Relaxed crystal structures

Y2Cu2Ag (Cmmm), relaxed in r2SCAN+rVV10:
{"group": "Cmmm", "cell": {"a": 3.989, "b": 14.003, "c": 3.591}, "sites": [["Y", "4i", 0, 0.1266, 0], ["Cu", "4j", 0, 0.299, 0.5], ["Ag", "2c", 0.5, 0, 0.5]]}

Y2Cu2Ag (P4/mbm), relaxed in r2SCAN+rVV10:
{"group": "P4/mbm", "cell": {"a": 7.363, "c": 3.694}, "sites": [["Y", "4h", 0.1786, 0.6786, 0.5], ["Cu", "4g", 0.3819, 0.8819, 0], ["Ag", "2a", 0, 0, 0]]}

Sc5Cu4Ag (P4/mmm), relaxed in r2SCAN+rVV10:
{"group": "P4/mmm", "cell": {"a": 3.247, "c": 16.435}, "sites": [["Sc", "1a", 0, 0, 0], ["Sc", "2g", 0, 0, 0.1946], ["Sc", "2g", 0, 0, 0.3884], ["Cu", "2h", 0.5, 0.5, 0.0973], ["Cu", "2h", 0.5, 0.5, 0.2923], ["Ag", "1d", 0.5, 0.5, 0.5]]}

NdCu4Ag (F-43m), relaxed in r2SCAN+rVV10:
{"group": "F-43m", "cell": {"a": 7.147}, "sites": [["Nd", "4a", 0, 0, 0], ["Cu", "16e", 0.6231, 0.6231, 0.6231], ["Ag", "4c", 0.25, 0.25, 0.25]]}

Y6Cu2Ag (Immm), relaxed in r2SCAN+rVV10:
{"group": "Immm", "cell": {"a": 9.538, "b": 9.702, "c": 9.914}, "sites": [["Y", "8l", 0, 0.3096, 0.2432], ["Y", "8m", 0.1965, 0, 0.1743], ["Y", "8n", 0.2777, 0.3206, 0], ["Cu", "4g", 0, 0.1464, 0], ["Cu", "4i", 0, 0, 0.3809], ["Ag", "2b", 0, 0.5, 0.5], ["Ag", "2d", 0.5, 0, 0.5]]}

Y6Cu2Ag (P-62m), relaxed in r2SCAN+rVV10:
{"group": "P-62m", "cell": {"a": 7.309, "c": 4.957}, "sites": [["Y", "3f", 0.2729, 0, 0], ["Y", "3g", 0.5914, 0, 0.5], ["Cu", "2c", "1/3", "2/3", 0], ["Ag", "1b", 0, 0, 0.5]]}
